Relaxed structures from a DFT study of NH2 adsorbed on Ru(0001) precovered with 1.9 (EtCp) per nm²

They can include metastable forms and reference structures, such as a clean host or a free molecule. Learned potentials proposed many of the starting structures, and made any amorphous part.

A slab (C21H29NRu100), relaxed in rev-vdW-DF2 with the first 50 atoms held:
151
Lattice="13.5531 0 0 -6.7765 11.7373 0 0 0 25" pbc="T T F"
Ru 0 1.565 6
Ru 2.711 1.565 6
Ru 5.421 1.565 6
Ru 8.132 1.565 6
Ru 10.842 1.565 6
Ru -1.355 3.912 6
Ru 1.355 3.912 6
Ru 4.066 3.912 6
Ru 6.777 3.912 6
Ru 9.487 3.912 6
Ru -2.711 6.26 6
Ru 0 6.26 6
Ru 2.711 6.26 6
Ru 5.421 6.26 6
Ru 8.132 6.26 6
Ru -4.066 8.607 6
Ru -1.355 8.607 6
Ru 1.355 8.607 6
Ru 4.066 8.607 6
Ru 6.776 8.607 6
Ru -5.421 10.955 6
Ru -2.711 10.955 6
Ru 0 10.955 6
Ru 2.711 10.955 6
Ru 5.421 10.955 6
Ru 1.355 0.782 8.138
Ru 4.066 0.782 8.138
Ru 6.777 0.782 8.138
Ru 9.487 0.782 8.138
Ru 12.198 0.782 8.138
Ru 0 3.13 8.138
Ru 2.711 3.13 8.138
Ru 5.421 3.13 8.138
Ru 8.132 3.13 8.138
Ru 10.843 3.13 8.138
Ru -1.355 5.477 8.138
Ru 1.355 5.477 8.138
Ru 4.066 5.477 8.138
Ru 6.777 5.477 8.138
Ru 9.487 5.477 8.138
Ru -2.711 7.825 8.138
Ru 0 7.825 8.138
Ru 2.711 7.825 8.138
Ru 5.421 7.825 8.138
Ru 8.132 7.825 8.138
Ru -4.066 10.172 8.138
Ru -1.355 10.172 8.138
Ru 1.355 10.172 8.138
Ru 4.066 10.172 8.138
Ru 6.777 10.172 8.138
Ru 5.428 1.561 10.245
Ru -0.008 1.569 10.279
Ru 2.711 1.567 10.277
Ru 8.138 1.567 10.277
Ru 10.84 1.569 10.26
Ru -1.364 3.913 10.283
Ru 1.359 3.914 10.293
Ru 4.067 3.902 10.258
Ru 6.773 3.914 10.281
Ru 9.494 3.913 10.279
Ru -2.718 6.262 10.258
Ru -0.004 6.264 10.269
Ru 2.696 6.267 10.262
Ru 5.424 6.27 10.273
Ru 8.137 6.266 10.275
Ru -4.067 8.6 10.28
Ru -1.363 8.6 10.266
Ru 1.355 8.606 10.27
Ru 4.07 8.597 10.285
Ru 6.782 8.599 10.276
Ru -2.712 10.949 10.277
Ru 2.708 10.945 10.271
Ru 5.42 10.94 10.259
Ru -5.43 10.957 10.279
Ru 0.004 10.953 10.258
Ru 1.34 0.756 12.323
Ru 6.789 0.765 12.323
Ru 0.012 3.167 12.316
Ru 8.121 3.163 12.316
Ru 4.048 5.446 12.287
Ru -1.367 5.469 12.311
Ru 1.338 5.477 12.323
Ru 6.804 5.48 12.33
Ru 9.469 5.482 12.329
Ru 8.096 7.808 12.34
Ru -4.121 10.164 12.318
Ru -1.367 10.162 12.344
Ru 1.364 10.178 12.32
Ru 4.055 10.185 12.313
Ru 6.795 10.162 12.328
Ru 4.053 0.765 12.378
Ru 9.464 0.79 12.371
Ru 12.216 0.787 12.363
Ru 5.433 3.132 12.36
Ru 0.011 7.815 12.385
Ru 2.77 7.812 12.398
Ru 5.391 7.829 12.402
Ru 2.689 3.137 12.454
Ru 10.843 3.138 12.462
Ru -2.715 7.81 12.461
N 4.078 7.755 14.07
C 10.788 0.34 14.424
C 4.977 1.551 14.37
C -0.171 8.957 14.436
C -1.428 9.714 14.445
C 3.602 1.104 14.477
C 9.618 1.197 14.494
C 11.993 1.156 14.482
C 2.758 2.317 14.529
C 5.047 3.023 14.481
C 3.629 3.466 14.509
C -0.461 7.548 14.516
C 10.121 2.583 14.571
C 11.554 2.567 14.591
C -1.932 7.412 14.575
C -2.524 8.719 14.578
H 5.825 0.943 14.713
H 6.36 5.58 14.669
H 4.103 6.917 14.659
H 8.45 7.464 14.731
H 4.089 8.569 14.691
H -4.338 9.891 14.728
H 3.997 11.028 14.736
H 0.783 9.392 14.753
H -0.138 3.625 14.876
H 3.332 4.428 14.931
H 3.314 0.18 14.979
H 12.891 0.799 14.993
H 8.697 0.884 14.99
H 1.774 2.32 15.002
H 9.528 3.4 14.989
H -2.422 6.539 15.005
H 0.216 6.815 14.959
H -1.488 10.64 15.027
H 7.059 3.185 15.191
H -1.582 4.586 15.17
C -1.154 3.582 15.32
C -3.788 9.112 15.308
C 6.062 3.567 15.477
C 6.121 5.079 15.631
C 8.798 7.988 15.645
H 5.164 5.489 15.991
H 7.906 8.38 16.157
H -3.475 9.618 16.244
H 9.265 7.231 16.295
H 6.9 5.374 16.351
H 5.831 3.122 16.468
C -1.048 3.273 16.821
H -0.588 2.289 16.995
H 11.508 3.265 17.288
H -0.434 4.03 17.331

A slab (C21H29NRu100), relaxed in rev-vdW-DF2 with the first 50 atoms held:
151
Lattice="13.5531 0 0 -6.7765 11.7373 0 0 0 25" pbc="T T F"
Ru 0 1.565 6
Ru 2.711 1.565 6
Ru 5.421 1.565 6
Ru 8.132 1.565 6
Ru 10.842 1.565 6
Ru -1.355 3.912 6
Ru 1.355 3.912 6
Ru 4.066 3.912 6
Ru 6.777 3.912 6
Ru 9.487 3.912 6
Ru -2.711 6.26 6
Ru 0 6.26 6
Ru 2.711 6.26 6
Ru 5.421 6.26 6
Ru 8.132 6.26 6
Ru -4.066 8.607 6
Ru -1.355 8.607 6
Ru 1.355 8.607 6
Ru 4.066 8.607 6
Ru 6.776 8.607 6
Ru -5.421 10.955 6
Ru -2.711 10.955 6
Ru 0 10.955 6
Ru 2.711 10.955 6
Ru 5.421 10.955 6
Ru 1.355 0.782 8.138
Ru 4.066 0.782 8.138
Ru 6.777 0.782 8.138
Ru 9.487 0.782 8.138
Ru 12.198 0.782 8.138
Ru 0 3.13 8.138
Ru 2.711 3.13 8.138
Ru 5.421 3.13 8.138
Ru 8.132 3.13 8.138
Ru 10.843 3.13 8.138
Ru -1.355 5.477 8.138
Ru 1.355 5.477 8.138
Ru 4.066 5.477 8.138
Ru 6.777 5.477 8.138
Ru 9.487 5.477 8.138
Ru -2.711 7.825 8.138
Ru 0 7.825 8.138
Ru 2.711 7.825 8.138
Ru 5.421 7.825 8.138
Ru 8.132 7.825 8.138
Ru -4.066 10.172 8.138
Ru -1.355 10.172 8.138
Ru 1.355 10.172 8.138
Ru 4.066 10.172 8.138
Ru 6.777 10.172 8.138
Ru 0.008 1.571 10.243
Ru 6.775 3.913 10.246
Ru 2.719 1.561 10.29
Ru 5.424 1.559 10.281
Ru 8.138 1.562 10.272
Ru 10.843 1.562 10.284
Ru -1.353 3.926 10.262
Ru 1.362 3.918 10.269
Ru 4.063 3.909 10.274
Ru 9.486 3.922 10.263
Ru -2.71 6.257 10.28
Ru 0.005 6.266 10.273
Ru 2.696 6.258 10.282
Ru 5.428 6.263 10.278
Ru 8.137 6.254 10.27
Ru -4.064 8.603 10.272
Ru -1.353 8.611 10.276
Ru 1.35 8.61 10.271
Ru 4.07 8.613 10.275
Ru 6.782 8.611 10.279
Ru -0.001 10.944 10.262
Ru -5.425 10.954 10.268
Ru -2.708 10.951 10.272
Ru 2.721 10.954 10.271
Ru 5.428 10.951 10.272
Ru 4.06 0.807 12.324
Ru 9.506 0.788 12.321
Ru -0.051 3.146 12.302
Ru 5.403 3.125 12.322
Ru 8.14 3.147 12.346
Ru 10.852 3.124 12.311
Ru -1.332 5.476 12.323
Ru 4.093 5.517 12.3
Ru -2.701 7.833 12.323
Ru 0.015 7.771 12.322
Ru 2.735 7.823 12.331
Ru 5.393 7.826 12.32
Ru 8.15 7.822 12.313
Ru -4.048 10.141 12.318
Ru 4.066 10.136 12.327
Ru 1.355 0.771 12.352
Ru 6.77 0.786 12.353
Ru 12.189 0.78 12.387
Ru 2.734 3.168 12.397
Ru 1.375 5.447 12.422
Ru 6.767 5.493 12.411
Ru 1.358 10.142 12.371
Ru 9.53 5.491 12.452
Ru 6.79 10.148 12.463
Ru -1.355 10.167 12.457
N 2.087 4.309 14.063
C -0.156 1.165 14.428
C 1.031 11.62 14.427
C 12.275 0.25 14.496
C 1.095 0.411 14.471
C 6.497 0.504 14.48
C 8.229 3.638 14.452
C 6.997 4.441 14.459
C 9.357 4.596 14.545
C 7.339 5.841 14.51
C 8.816 5.928 14.544
C 0.885 10.176 14.494
C -0.566 9.884 14.589
C 6.07 10.625 14.559
C -6.051 10.717 14.574
C -1.261 11.142 14.55
H 8.73 0.402 14.716
H -0.229 2.209 14.749
H 1.368 3.912 14.676
H 2.796 4.752 14.656
H 11.052 3.286 14.791
H 6.039 4.045 14.809
H -4.151 9.713 14.791
H 11.338 0.509 14.993
H 1.967 0.81 14.998
H 6.316 1.466 14.963
H 8.271 2.703 15.022
H 6.694 6.596 14.962
H 9.345 6.774 14.99
H -0.522 7.766 14.966
H 1.623 9.547 15
H 5.523 9.783 14.989
H -2.261 11.284 14.966
H -2.152 4.997 15.069
H -2.126 8.49 15.089
H 7.993 8.716 15.149
C 10.64 4.217 15.243
C -1.061 8.664 15.328
C -5.151 9.732 15.276
C 10.436 3.998 16.749
C -0.878 8.798 16.847
C -4.984 10.05 16.769
H 9.713 3.193 16.944
H -4.525 11.04 16.919
H 0.181 8.945 17.108
H 11.386 3.727 17.235
H 10.056 4.915 17.225
H -1.444 9.659 17.236
H -4.339 9.302 17.256
H 7.595 10.05 17.28
H -1.232 7.893 17.363

A slab (C21H29NRu100), relaxed in rev-vdW-DF2 with the first 50 atoms held:
151
Lattice="13.5531 0 0 -6.7765 11.7373 0 0 0 25" pbc="T T F"
Ru 0 1.565 6
Ru 2.711 1.565 6
Ru 5.421 1.565 6
Ru 8.132 1.565 6
Ru 10.842 1.565 6
Ru -1.355 3.912 6
Ru 1.355 3.912 6
Ru 4.066 3.912 6
Ru 6.777 3.912 6
Ru 9.487 3.912 6
Ru -2.711 6.26 6
Ru 0 6.26 6
Ru 2.711 6.26 6
Ru 5.421 6.26 6
Ru 8.132 6.26 6
Ru -4.066 8.607 6
Ru -1.355 8.607 6
Ru 1.355 8.607 6
Ru 4.066 8.607 6
Ru 6.776 8.607 6
Ru -5.421 10.955 6
Ru -2.711 10.955 6
Ru 0 10.955 6
Ru 2.711 10.955 6
Ru 5.421 10.955 6
Ru 1.355 0.782 8.138
Ru 4.066 0.782 8.138
Ru 6.777 0.782 8.138
Ru 9.487 0.782 8.138
Ru 12.198 0.782 8.138
Ru 0 3.13 8.138
Ru 2.711 3.13 8.138
Ru 5.421 3.13 8.138
Ru 8.132 3.13 8.138
Ru 10.843 3.13 8.138
Ru -1.355 5.477 8.138
Ru 1.355 5.477 8.138
Ru 4.066 5.477 8.138
Ru 6.777 5.477 8.138
Ru 9.487 5.477 8.138
Ru -2.711 7.825 8.138
Ru 0 7.825 8.138
Ru 2.711 7.825 8.138
Ru 5.421 7.825 8.138
Ru 8.132 7.825 8.138
Ru -4.066 10.172 8.138
Ru -1.355 10.172 8.138
Ru 1.355 10.172 8.138
Ru 4.066 10.172 8.138
Ru 6.777 10.172 8.138
Ru 5.428 1.56 10.244
Ru 0.004 1.566 10.263
Ru 2.71 1.568 10.276
Ru 8.126 1.57 10.264
Ru 10.84 1.564 10.259
Ru -1.363 3.906 10.289
Ru 1.358 3.915 10.294
Ru 4.068 3.902 10.262
Ru 6.769 3.916 10.284
Ru 9.486 3.912 10.275
Ru -2.72 6.267 10.259
Ru -0.002 6.267 10.273
Ru 2.698 6.266 10.264
Ru 5.423 6.269 10.275
Ru 8.134 6.268 10.278
Ru -4.067 8.599 10.28
Ru -1.363 8.598 10.266
Ru 1.357 8.607 10.27
Ru 4.07 8.601 10.284
Ru 6.782 8.6 10.277
Ru -2.713 10.95 10.277
Ru 5.423 10.949 10.261
Ru -5.43 10.961 10.279
Ru 0.003 10.959 10.258
Ru 2.708 10.959 10.275
Ru 1.342 0.753 12.324
Ru 6.787 0.761 12.326
Ru 8.109 3.148 12.322
Ru 0.018 3.153 12.321
Ru 4.048 5.448 12.293
Ru -1.355 5.463 12.313
Ru 1.333 5.473 12.326
Ru 6.804 5.479 12.331
Ru 9.466 5.484 12.327
Ru 8.095 7.807 12.342
Ru -4.12 10.164 12.319
Ru -1.365 10.167 12.339
Ru 1.369 10.186 12.316
Ru 4.061 10.196 12.296
Ru 6.792 10.169 12.325
Ru 4.051 0.774 12.371
Ru 9.471 0.783 12.407
Ru 12.211 0.776 12.427
Ru 5.434 3.132 12.375
Ru 10.843 3.139 12.358
Ru 0.012 7.819 12.385
Ru 2.769 7.812 12.394
Ru 5.394 7.828 12.402
Ru 2.683 3.14 12.454
Ru -2.712 7.808 12.46
N 4.075 7.813 14.067
C 4.991 1.623 14.37
C -0.157 8.989 14.429
C -1.409 9.755 14.445
C 11.529 0.422 14.537
C 10.053 0.507 14.523
C 3.629 1.128 14.467
C 12.047 1.763 14.489
C 9.706 1.904 14.456
C 2.749 2.315 14.525
C 10.925 2.733 14.476
C 5.012 3.093 14.494
C 3.58 3.491 14.514
C -0.456 7.583 14.518
C -1.927 7.459 14.582
C -2.508 8.768 14.583
H 5.855 1.037 14.713
H 6.26 5.68 14.692
H 4.099 6.995 14.681
H 8.481 7.492 14.744
H 4.079 8.647 14.663
H 0.802 9.419 14.738
H -4.337 9.93 14.69
H 8.752 2.293 14.821
H -0.528 2.037 14.891
H 3.25 4.441 14.942
H 3.375 0.201 14.982
H 1.762 2.286 14.991
H -2.419 6.59 15.015
H 0.216 6.847 14.962
H -1.459 10.689 15.014
H 5.292 11.319 14.976
H 2.641 11.492 14.994
H 10.14 4.619 15.124
H 7.003 3.314 15.248
H -1.643 4.503 15.169
C -3.781 9.168 15.291
C 10.979 3.945 15.383
C 5.991 3.668 15.508
C 8.813 8.043 15.649
C 6.014 5.181 15.653
H 5.041 5.57 15.995
H 7.913 8.439 16.141
H -3.482 9.701 16.216
H 9.283 7.308 16.322
H 6.772 5.495 16.387
H 5.747 3.222 16.495
C 10.916 3.582 16.874
H 9.98 3.053 17.112
H 11.753 2.927 17.159
H -2.59 4.485 17.501

A slab (C21H29NRu100), relaxed in rev-vdW-DF2 with the first 50 atoms held:
151
Lattice="13.5531 0 0 -6.7765 11.7373 0 0 0 25" pbc="T T F"
Ru 0 1.565 6
Ru 2.711 1.565 6
Ru 5.421 1.565 6
Ru 8.132 1.565 6
Ru 10.842 1.565 6
Ru -1.355 3.912 6
Ru 1.355 3.912 6
Ru 4.066 3.912 6
Ru 6.777 3.912 6
Ru 9.487 3.912 6
Ru -2.711 6.26 6
Ru 0 6.26 6
Ru 2.711 6.26 6
Ru 5.421 6.26 6
Ru 8.132 6.26 6
Ru -4.066 8.607 6
Ru -1.355 8.607 6
Ru 1.355 8.607 6
Ru 4.066 8.607 6
Ru 6.776 8.607 6
Ru -5.421 10.955 6
Ru -2.711 10.955 6
Ru 0 10.955 6
Ru 2.711 10.955 6
Ru 5.421 10.955 6
Ru 1.355 0.782 8.138
Ru 4.066 0.782 8.138
Ru 6.777 0.782 8.138
Ru 9.487 0.782 8.138
Ru 12.198 0.782 8.138
Ru 0 3.13 8.138
Ru 2.711 3.13 8.138
Ru 5.421 3.13 8.138
Ru 8.132 3.13 8.138
Ru 10.843 3.13 8.138
Ru -1.355 5.477 8.138
Ru 1.355 5.477 8.138
Ru 4.066 5.477 8.138
Ru 6.777 5.477 8.138
Ru 9.487 5.477 8.138
Ru -2.711 7.825 8.138
Ru 0 7.825 8.138
Ru 2.711 7.825 8.138
Ru 5.421 7.825 8.138
Ru 8.132 7.825 8.138
Ru -4.066 10.172 8.138
Ru -1.355 10.172 8.138
Ru 1.355 10.172 8.138
Ru 4.066 10.172 8.138
Ru 6.777 10.172 8.138
Ru 9.485 3.906 10.24
Ru 0.004 1.574 10.284
Ru 2.716 1.567 10.271
Ru 5.418 1.557 10.284
Ru 8.136 1.572 10.282
Ru 10.833 1.569 10.277
Ru -1.359 3.907 10.262
Ru 1.363 3.918 10.274
Ru 4.064 3.924 10.267
Ru 6.775 3.921 10.283
Ru -2.707 6.258 10.281
Ru 0.002 6.255 10.283
Ru 2.716 6.255 10.27
Ru 5.415 6.256 10.262
Ru 8.139 6.264 10.28
Ru -4.059 8.616 10.29
Ru -1.357 8.608 10.268
Ru 1.356 8.611 10.274
Ru 4.073 8.601 10.268
Ru 6.785 8.615 10.261
Ru 5.426 10.943 10.273
Ru -5.428 10.961 10.267
Ru -2.711 10.956 10.258
Ru 0.006 10.96 10.256
Ru 2.717 10.96 10.275
Ru 1.318 0.801 12.338
Ru 6.815 0.793 12.325
Ru 12.254 0.789 12.302
Ru 0.037 3.12 12.326
Ru 2.694 3.149 12.33
Ru 5.438 3.113 12.317
Ru 8.117 3.09 12.329
Ru 1.375 5.477 12.331
Ru -2.708 7.814 12.314
Ru 0.034 7.834 12.318
Ru 2.662 7.836 12.317
Ru 5.411 7.859 12.343
Ru 8.14 7.854 12.324
Ru 1.322 10.139 12.305
Ru 6.772 10.197 12.334
Ru 9.503 0.727 12.408
Ru 4.074 0.799 12.353
Ru 10.858 3.126 12.388
Ru -1.318 5.493 12.425
Ru 6.766 5.472 12.36
Ru 9.504 5.481 12.381
Ru -4.079 10.165 12.394
Ru -1.34 10.162 12.428
Ru 4.048 10.207 12.371
Ru 4.067 5.471 12.468
N 3.406 11.287 14.057
C 9.822 4.283 14.418
C 6.567 6.881 14.382
C -3.849 11.424 14.439
C 4.155 0.491 14.477
C 11.1 3.559 14.498
C -1.409 4.611 14.486
C 6.329 5.452 14.485
C 10.051 5.716 14.47
C -2.032 5.909 14.499
C 5.299 7.59 14.467
C -2.047 9.915 14.536
C -3.524 10.017 14.512
C -1.514 11.25 14.492
C 4.862 5.284 14.597
C 4.244 6.574 14.621
H 2.686 10.858 14.647
H 1.702 5.281 14.705
H 7.516 7.359 14.66
H 4.136 11.668 14.665
H 1.965 0.094 14.765
H 8.901 3.813 14.779
H 2.424 7.732 14.757
H -0.418 4.423 14.903
H -1.563 6.79 14.943
H 5.216 8.567 14.948
H -0.525 11.515 14.872
H 7.017 4.779 14.999
H 9.376 6.392 15
H -1.521 9.08 15.001
H -4.168 9.29 15.012
H 5.155 2.285 15.072
H 3.384 2.404 15.051
H 4.412 4.403 15.051
H 12.106 1.793 15.204
C 4.226 1.74 15.327
C 2.964 6.943 15.33
H 10.336 1.775 15.382
C 11.229 2.412 15.478
C 2.009 5.801 15.638
H 1.1 6.173 16.133
H 2.473 5.042 16.288
H 3.261 7.438 16.277
C 4.189 1.444 16.833
C 11.366 2.894 16.929
H 5.029 0.798 17.13
H 3.256 0.932 17.111
H -1.276 3.497 17.068
H 10.505 3.516 17.22
H 4.253 2.374 17.418
H 11.418 2.041 17.622
